Relaxed point defects in ZrMoO5 (C2/c)

Each is one defect in a periodic cell, named by the atoms that it adds and removes. Nearby atoms may have rearranged, and its site needn't be the most stable one. Unless it was free, the lattice is the bulk crystal's, which may come from another functional.

One interstitial Na atom (Mo24NaO120Zr24, charge +1), relaxed in r2SCAN:
169
Lattice="-12.8221 0 -6.6644 0.8716 -8.1884 13.6574 0.8716 8.1884 13.6574" pbc="T T T"
O -7.359 0.505 -1.592
Mo -11.431 0.859 -1.599
O -10.095 -0.043 -0.903
O -12.123 1.904 -0.354
O -7.809 -2.012 -0.239
Zr -8.2 0.086 0.172
O -8.511 2.181 0.623
O -6.331 0.058 1.224
O -10.473 -4.097 1.268
O -0.896 -0.424 1.555
Mo -5.051 -1.042 1.746
O -9.24 -0.302 1.825
Mo -9.191 3.237 1.862
O -3.647 -0.168 2.332
O -12.02 0.13 2.487
O -5.646 -2.092 3.035
O -1.411 1.959 2.952
O -9.785 2.187 3.154
Zr -1.73 -0.166 3.349
Zr -10.138 0.093 3.56
O -2.024 -2.24 3.873
O -10.501 -2.008 4.001
O -6.406 2.132 3.965
O 0.135 -0.189 4.392
O -8.244 0.015 4.576
O -4.181 4.21 4.624
O -2.726 0.339 5.014
O -6.869 -3.805 5.204
Mo -2.725 -3.198 5.185
Mo -6.933 1.009 5.208
Mo -11.051 -3.054 5.307
O -11.082 0.484 5.277
O -6.994 4.542 5.329
Mo -10.994 4.949 5.288
O -5.566 0.034 5.746
O -9.742 -4.123 5.814
O -9.75 3.966 6.041
O -3.348 -2.061 6.368
O -7.485 -6.25 6.486
O -11.596 6.106 6.471
O -11.536 -2.015 6.643
O -7.515 1.978 6.569
Zr -3.666 0.066 6.738
Zr 0.39 3.993 6.77
Zr -7.875 -4.143 6.883
Zr 0.402 -4.107 6.972
Zr -11.909 0.096 7.054
Zr -7.846 4.038 7.082
O -8.251 -2.051 7.295
O 0.079 -1.997 7.346
O -3.999 2.125 7.252
O -8.165 6.164 7.453
O -1.764 0.142 7.783
O -10.032 -8.087 7.856
O -5.969 -4.004 7.923
O -10.034 0.061 8.1
O -5.945 4.071 8.074
Mo -0.52 -0.842 8.533
O -4.519 -0.434 8.492
O -0.435 3.607 8.548
Mo -4.658 -4.963 8.584
O -8.732 -4.588 8.627
Mo -8.737 -1.012 8.634
Mo -4.581 3.095 8.613
Mo -8.791 7.301 8.635
O -0.365 -4.495 8.806
O -8.785 3.763 8.807
O -3.339 -3.951 9.212
O -7.335 -0.113 9.198
O -3.268 4.085 9.248
O -7.467 -8.114 9.279
O -11.536 -4.112 9.35
O -11.65 4.284 9.427
O -1.01 6.104 9.827
O -5.276 -5.989 9.873
O -9.306 -2.065 9.929
O -1.208 -1.804 9.864
O -5.112 1.972 9.854
O -9.494 6.341 9.945
Na 0.642 -6.136 10.231
Zr -5.433 -0.159 10.226
Zr -5.593 -8.102 10.334
Zr -1.57 -3.836 10.337
Zr -1.375 4.003 10.267
Zr -9.627 -4.166 10.363
Zr -9.785 4.267 10.468
O -5.765 -2.228 10.712
O -1.723 1.907 10.675
O -9.954 -6.272 10.783
O -1.712 -6.031 10.783
O -5.869 6.185 10.788
O -10.104 2.142 10.87
O -3.669 -8.093 11.322
O -3.58 -0.197 11.306
O 0.508 3.973 11.335
O -7.724 -4.216 11.375
O 0.394 -4.005 11.4
O -7.869 4.264 11.49
O -6.41 0.333 11.925
Mo -2.359 -7.141 12.005
Mo -6.433 -3.214 12.024
Mo -2.323 0.855 11.962
O -2.277 4.393 11.999
O -10.528 -3.805 12.102
O -2.378 -3.631 12.092
Mo -10.632 1.027 12.119
Mo -6.464 5.135 12.077
O -10.618 4.53 12.264
O -5.184 4.034 12.598
O -9.268 0.045 12.653
O -0.984 -0.044 12.657
O -5.151 -4.161 12.771
O -7.087 -2.102 13.222
O -3.003 1.911 13.202
O -2.958 -6.168 13.351
O -11.221 2.003 13.477
Zr -7.354 0.017 13.618
Zr -3.318 4.005 13.653
Zr -3.286 -4.098 13.861
O 0.587 -6.083 14.007
O -7.695 2.086 14.126
O -3.706 6.104 14.062
O 0.605 2.187 14.178
O -3.556 -1.979 14.257
O -5.492 0.08 14.709
O -1.422 4.134 14.726
O -9.662 -4.057 14.828
O -1.374 -4.131 14.826
Mo -0.009 -5.111 15.365
O -8.262 -0.45 15.388
O -0.112 -0.292 15.383
Mo -0.085 3.233 15.422
O -4.16 3.585 15.416
Mo -4.21 -0.868 15.456
Mo -8.289 3.058 15.474
O -4.229 -4.414 15.555
O -11.041 -0.086 16.071
O -2.918 0.131 16.107
O -7.063 -3.892 16.17
O -6.976 4.003 16.159
O -8.941 1.948 16.692
O -0.689 2.179 16.7
O -4.88 -1.856 16.766
Zr -9.079 -0.247 17.139
Zr -1.015 0.074 17.121
Zr -5.052 4.006 17.147
Zr -5.212 -3.925 17.251
O -9.438 -2.28 17.611
O -1.336 -2.028 17.554
O -5.367 1.893 17.608
O 0.891 0.029 18.138
O -3.178 4.026 18.2
O -7.311 -0.141 18.267
O -10.285 0.414 18.668
Mo -1.906 -3.084 18.846
O -1.916 0.49 18.855
Mo -5.988 0.866 18.895
O -0.61 -4.16 19.378
O -4.679 -0.095 19.556
O -0.609 4.003 19.617
O -2.393 -2.048 20.188
Zr -11.043 0.029 20.504
Zr -2.774 0.043 20.597
O 0.887 -2.084 20.837
O -3.159 2.152 20.994
O -0.908 0.024 21.668
Mo 0.405 -1.043 22.172
O -3.781 -0.295 22.276
O -0.174 0.022 26.216
